Relaxed surfaces of Cu2SiO3 (Immm)

Miller indices refer to the conventional cell with roughly a = 8.0 Å, b = 12.2 Å, c = 16.6 Å. A slab's termination, or an adsorbate's site, needn't be the most stable one. Unless it was free, the lattice is the bulk crystal's, which may come from another functional.

A (100) slab (48 Cu, 72 O and 24 Si atoms), relaxed in r2SCAN:
144
Lattice="12.196 0 0 0 16.5931 0 0 0 26.0986" pbc="T T F"
O 3.402 16.579 7.983
O 8.794 16.579 7.983
Cu 0 5.94 8.637
O 1.825 5.91 8.591
O 10.371 5.91 8.591
Cu 0 10.627 8.627
O 1.825 10.656 8.581
O 10.371 10.656 8.581
O 1.817 2.167 8.731
O 10.379 2.167 8.731
Cu 1.811 4.038 8.707
Cu 10.385 4.038 8.707
Cu 1.811 12.528 8.702
Cu 10.385 12.528 8.702
O 1.817 14.399 8.733
O 10.379 14.399 8.733
Cu 0 2.083 8.755
Cu 0 14.483 8.757
Si 3.048 1.178 9.102
Si 9.148 1.178 9.102
O 3.055 8.284 9.052
O 9.141 8.284 9.052
Si 3.048 15.388 9.103
Si 9.148 15.388 9.103
O 4.284 2.161 9.463
O 7.912 2.161 9.463
O 4.283 5.911 9.464
O 7.913 5.911 9.464
Si 2.877 6.73 9.53
Si 9.319 6.73 9.53
Si 2.877 9.839 9.523
Si 9.319 9.839 9.523
O 4.283 10.657 9.454
O 7.913 10.657 9.454
O 4.284 14.405 9.468
O 7.912 14.405 9.468
Cu 6.098 2.052 9.598
Cu 4.271 4.035 9.593
Cu 7.925 4.035 9.593
Cu 6.098 6.006 9.645
Cu 6.098 10.563 9.636
Cu 4.272 12.533 9.59
Cu 7.924 12.533 9.59
Cu 6.098 14.516 9.603
O 2.682 16.58 10.212
O 9.514 16.58 10.212
O 2.306 9.853 11.045
O 9.891 9.853 11.045
O 2.306 6.726 11.051
O 9.89 6.726 11.051
Cu 6.098 2.138 12.438
Cu 6.098 14.454 12.447
O 4.265 2.205 12.52
O 7.931 2.205 12.52
Cu 4.272 4.061 12.457
Cu 7.924 4.061 12.457
Cu 6.098 6.01 12.466
Cu 6.098 10.582 12.455
Cu 4.27 12.531 12.457
Cu 7.926 12.531 12.457
O 4.265 14.387 12.53
O 7.931 14.387 12.53
O 4.285 5.903 12.629
O 7.912 5.903 12.629
Si 2.909 6.764 12.56
Si 9.287 6.764 12.56
Si 2.909 9.826 12.553
Si 9.287 9.826 12.553
O 4.284 10.688 12.618
O 7.912 10.688 12.618
O 3.216 8.295 12.955
O 8.98 8.295 12.955
O 2.882 0.001 13.144
O 9.314 0.001 13.144
Si 3.189 1.533 13.539
Si 9.007 1.533 13.539
O 1.814 2.394 13.469
O 10.383 2.394 13.469
O 1.814 14.201 13.48
O 10.382 14.201 13.48
Si 3.189 15.064 13.545
Si 9.007 15.064 13.545
Cu 0 2.287 13.633
Cu 1.826 4.236 13.641
Cu 10.37 4.236 13.641
O 1.833 6.092 13.579
O 10.363 6.092 13.579
O 1.833 10.503 13.569
O 10.363 10.503 13.569
Cu 1.828 12.358 13.641
Cu 10.368 12.358 13.641
Cu 0 14.308 13.644
Cu 0 6.159 13.661
Cu 0 10.436 13.651
O 3.792 1.57 15.047
O 8.404 1.57 15.047
O 3.793 15.037 15.054
O 8.404 15.037 15.054
O 3.416 8.309 15.886
O 8.78 8.309 15.886
Cu 0 2.291 16.454
Cu 1.827 4.262 16.506
Cu 10.369 4.262 16.506
Cu 0 6.245 16.501
Cu 0 10.373 16.496
Cu 1.826 12.357 16.509
Cu 10.37 12.357 16.509
Cu 0 14.327 16.462
Si 3.221 1.566 16.569
Si 8.975 1.566 16.569
O 1.815 2.386 16.635
O 10.381 2.386 16.635
O 1.814 6.135 16.635
O 10.382 6.135 16.635
O 1.814 10.484 16.631
O 10.382 10.484 16.631
O 1.815 14.233 16.644
O 10.381 14.233 16.644
Si 3.221 15.051 16.575
Si 8.975 15.051 16.575
O 3.043 0.013 17.046
O 9.153 0.013 17.046
Si 3.05 7.119 16.997
Si 9.146 7.119 16.997
Si 3.05 9.501 16.995
Si 9.146 9.501 16.995
Cu 6.098 6.213 17.343
Cu 6.098 10.407 17.341
Cu 4.287 4.259 17.392
Cu 7.909 4.259 17.392
O 4.281 6.13 17.368
O 7.915 6.13 17.368
O 4.281 10.491 17.365
O 7.915 10.491 17.365
Cu 4.287 12.362 17.396
Cu 7.909 12.362 17.396
O 4.273 2.387 17.507
Cu 6.098 2.357 17.462
O 7.923 2.387 17.507
O 4.273 14.234 17.518
O 7.923 14.234 17.518
Cu 6.098 14.263 17.471
O 2.696 8.311 18.115
O 9.5 8.311 18.115

A (100) slab (48 Cu, 72 O and 24 Si atoms), relaxed in r2SCAN with the first 52 atoms held:
144
Lattice="12.196 0 0 0 16.5931 0 0 0 27.2664" pbc="T T F"
O 2.966 0 11.635
O 9.23 0 11.635
O 3.132 8.297 11.645
O 9.064 8.297 11.645
Si 3.21 1.525 12.116
Si 8.986 1.525 12.116
O 1.811 2.343 12.057
O 10.385 2.343 12.057
O 1.824 6.036 12.142
O 10.372 6.036 12.142
O 1.824 10.557 12.142
O 10.372 10.557 12.142
O 1.811 14.25 12.057
O 10.385 14.25 12.057
Si 3.21 15.068 12.116
Si 8.986 15.068 12.116
Cu 0 2.234 12.234
Cu 1.822 4.186 12.207
Cu 10.374 4.186 12.207
Cu 0 6.103 12.224
Cu 0 10.49 12.224
Cu 1.822 12.407 12.207
Cu 10.374 12.407 12.207
Cu 0 14.359 12.234
O 3.791 1.524 13.633
O 8.405 1.524 13.633
O 3.791 15.069 13.633
O 8.405 15.069 13.633
Cu 0 2.234 15.033
Cu 0 6.103 15.042
Cu 0 10.49 15.042
Cu 0 14.359 15.033
Cu 1.822 4.186 15.06
Cu 10.374 4.186 15.06
O 1.824 6.036 15.124
O 10.372 6.036 15.124
O 1.824 10.557 15.124
O 10.372 10.557 15.124
Cu 1.822 12.407 15.06
Cu 10.374 12.407 15.06
Si 3.21 1.525 15.151
Si 8.986 1.525 15.151
O 1.811 2.343 15.21
O 10.385 2.343 15.21
O 1.811 14.25 15.21
O 10.385 14.25 15.21
Si 3.21 15.068 15.151
Si 8.986 15.068 15.151
O 2.966 0 15.631
O 9.23 0 15.631
O 3.132 8.297 15.621
O 9.064 8.297 15.621
O 2.082 9.611 7.039
Cu 0.317 9.769 7.076
O 10.758 9.922 7.135
O 8.573 5.336 7.583
O 8.153 9.471 7.805
Cu 6.833 5.419 7.938
O 10.021 7.573 7.999
Cu 6.4 9.483 7.974
Si 9.703 9.166 8.087
O 4.632 9.509 8.065
O 3.023 7.42 8.157
Si 3.093 9.089 8.162
O 5.027 5.466 8.253
Si 9.692 6.056 8.488
O 2.478 4.835 8.743
O 11.046 5.24 8.749
Si 3.601 6.05 8.74
Cu 0.621 5.073 8.774
O 2.477 9.672 9.604
O 10.037 9.674 9.641
Cu 3.289 3.579 9.888
O 8.905 6.26 9.947
Cu 5.814 4.881 10.093
O 3.898 6.271 10.351
O 4.212 2.386 11.131
Cu 6.075 2.44 11.077
Si 2.921 9.818 11.14
Si 9.36 9.791 11.084
Cu 6.131 10.521 11.059
O 7.961 10.63 11.088
Cu 7.93 12.466 11.126
O 4.28 14.335 11.146
O 7.923 14.326 11.143
O 7.902 2.346 11.201
Cu 4.318 12.474 11.242
Cu 6.103 14.359 11.181
O 4.317 10.64 11.319
Si 9.068 6.707 11.46
Cu 7.775 4.205 11.592
Si 3.247 6.719 11.765
Cu 4.456 4.221 12.079
O 7.848 5.964 12.285
Cu 6.075 6.062 12.456
O 4.303 6.045 12.837
O 4.41 10.613 15.211
Cu 4.364 12.441 15.649
Cu 6.161 10.542 15.711
O 4.328 5.941 15.918
Si 3.096 9.888 15.878
O 7.925 5.946 16.012
Si 2.949 6.771 16.043
O 4.282 2.243 16.138
Cu 6.1 2.222 16.101
O 7.919 2.253 16.147
Cu 7.95 4.106 16.134
Cu 6.122 6.051 16.14
Si 9.318 6.778 16.097
Si 9.329 9.803 16.122
O 7.939 10.625 16.097
O 4.277 14.272 16.089
Cu 4.248 4.104 16.156
Cu 6.101 14.263 16.199
O 7.932 14.334 16.161
Cu 7.898 12.47 16.276
O 2.994 10.204 17.44
O 2.435 6.763 17.594
O 9.92 6.826 17.585
O 9.991 9.786 17.608
Cu 5.733 12.032 17.622
Cu 1.134 5.086 17.686
Cu 11.998 10.145 17.704
Cu 8.974 4.226 18.353
Cu 3.289 4.325 18.454
Cu 11.395 4.558 18.789
Cu 6.262 5.81 19
Si 3.616 10 18.959
O 4.999 10.874 18.992
O 4.394 5.781 19.092
Si 3.236 6.962 19.091
O 3.993 8.395 19.055
O 8.122 5.754 19.206
Si 9.453 6.717 19.155
Si 9.691 9.748 19.3
Cu 6.793 10.743 19.355
O 8.553 10.786 19.65
O 9.19 8.219 19.659
O 11.169 10.019 19.844
O 10.697 5.974 19.918
Cu 0.32 6.416 19.942
Cu 0.757 10.194 19.857
O 2.517 10.45 20.005
O 2.078 6.759 20.156
